Relaxed structures from a DFT study of COH adsorbed on Al/Ir-terminated IrAl(110)

They can include metastable forms and reference structures, such as a clean host or a free molecule. Learned potentials proposed many of the starting structures, and made any amorphous part.

A slab (Al32CHIr32O), relaxed in rev-vdW-DF2 with the first 32 atoms held:
67
Lattice="10.4141 0 0 -3.4714 9.8185 0 0 0 22.5" pbc="T T F"
Ir 0.868 1.227 6
Al 3.471 1.227 6
Ir 6.075 1.227 6
Al 8.678 1.227 6
Al 0 3.682 6
Ir 2.603 3.682 6
Al 5.207 3.682 6
Ir 7.81 3.682 6
Ir -0.868 6.136 6
Al 1.736 6.136 6
Ir 4.339 6.136 6
Al 6.943 6.136 6
Al -1.736 8.591 6
Ir 0.868 8.591 6
Al 3.471 8.591 6
Ir 6.075 8.591 6
Al 0 0 8.126
Ir 2.603 0 8.126
Al 5.207 0 8.126
Ir 7.81 0 8.126
Ir -0.868 2.455 8.126
Al 1.736 2.455 8.126
Ir 4.339 2.455 8.126
Al 6.943 2.455 8.126
Al -1.736 4.909 8.126
Ir 0.868 4.909 8.126
Al 3.471 4.909 8.126
Ir 6.075 4.909 8.126
Ir -2.603 7.364 8.126
Al 0 7.364 8.126
Ir 2.603 7.364 8.126
Al 5.207 7.364 8.126
Ir 0.837 1.239 10.22
Ir 6.08 1.224 10.202
Ir 2.581 3.708 10.22
Ir 7.832 3.657 10.22
Ir -0.836 6.124 10.22
Ir 4.334 6.14 10.202
Ir 0.873 8.587 10.203
Ir 6.071 8.595 10.202
Al 3.476 1.224 10.278
Al 8.665 1.208 10.264
Al -0.001 3.68 10.282
Al 5.206 3.682 10.256
Al 6.939 6.14 10.278
Al 1.75 6.156 10.265
Al -1.735 8.59 10.255
Al 3.472 8.592 10.277
Ir 7.82 0.013 12.29
Ir 4.375 2.473 12.273
Ir 6.037 4.893 12.273
Ir -2.598 7.403 12.273
Ir 2.597 7.354 12.289
Ir -0.871 9.777 12.273
Al 1.855 2.369 12.446
Ir -0.813 2.531 12.434
Ir 0.808 4.823 12.423
Al 8.559 4.992 12.447
Al 0.001 0.022 12.543
Al 5.198 0.008 12.513
Al 6.964 2.463 12.543
Al 3.446 4.901 12.549
Al 0.001 7.337 12.548
Al 5.218 7.357 12.513
C 0.006 3.685 13.818
O 0.023 3.702 15.137
H -0.509 2.95 15.478

A slab (Al32CHIr32O), relaxed in rev-vdW-DF2 with the first 32 atoms held:
67
Lattice="10.4141 0 0 -3.4714 9.8185 0 0 0 22.5" pbc="T T F"
Ir 0.868 1.227 6
Al 3.471 1.227 6
Ir 6.075 1.227 6
Al 8.678 1.227 6
Al 0 3.682 6
Ir 2.603 3.682 6
Al 5.207 3.682 6
Ir 7.81 3.682 6
Ir -0.868 6.136 6
Al 1.736 6.136 6
Ir 4.339 6.136 6
Al 6.943 6.136 6
Al -1.736 8.591 6
Ir 0.868 8.591 6
Al 3.471 8.591 6
Ir 6.075 8.591 6
Al 0 0 8.126
Ir 2.603 0 8.126
Al 5.207 0 8.126
Ir 7.81 0 8.126
Ir -0.868 2.455 8.126
Al 1.736 2.455 8.126
Ir 4.339 2.455 8.126
Al 6.943 2.455 8.126
Al -1.736 4.909 8.126
Ir 0.868 4.909 8.126
Al 3.471 4.909 8.126
Ir 6.075 4.909 8.126
Ir -2.603 7.364 8.126
Al 0 7.364 8.126
Ir 2.603 7.364 8.126
Al 5.207 7.364 8.126
Ir 0.872 1.224 10.196
Ir 6.077 1.23 10.2
Ir 2.602 3.677 10.199
Ir 7.807 3.684 10.198
Ir -0.87 6.133 10.2
Ir 6.079 8.594 10.199
Al 3.473 1.216 10.27
Al 8.685 1.236 10.266
Al -0.006 3.672 10.266
Al 5.207 3.691 10.272
Al 1.714 6.108 10.277
Al 6.934 6.133 10.272
Ir 4.271 6.184 10.25
Ir 0.935 8.543 10.253
Al -1.725 8.593 10.27
Al 3.491 8.621 10.276
Ir 7.834 0.03 12.28
Ir 4.342 2.448 12.279
Ir -0.867 2.454 12.281
Ir 0.847 4.876 12.28
Ir 6.061 4.919 12.279
Ir -2.597 7.363 12.278
Ir -0.851 9.806 12.275
Al 3.475 4.827 12.443
Al 5.285 7.387 12.444
Al 0.03 0.013 12.54
Al 5.208 0.064 12.46
Al 1.734 2.422 12.54
Al 6.947 2.483 12.542
Al 8.652 4.895 12.542
Al -0.061 7.341 12.46
Ir 2.613 7.357 12.564
C 2.725 7.269 14.323
O 2.84 7.179 15.589
H 3.603 6.616 15.868
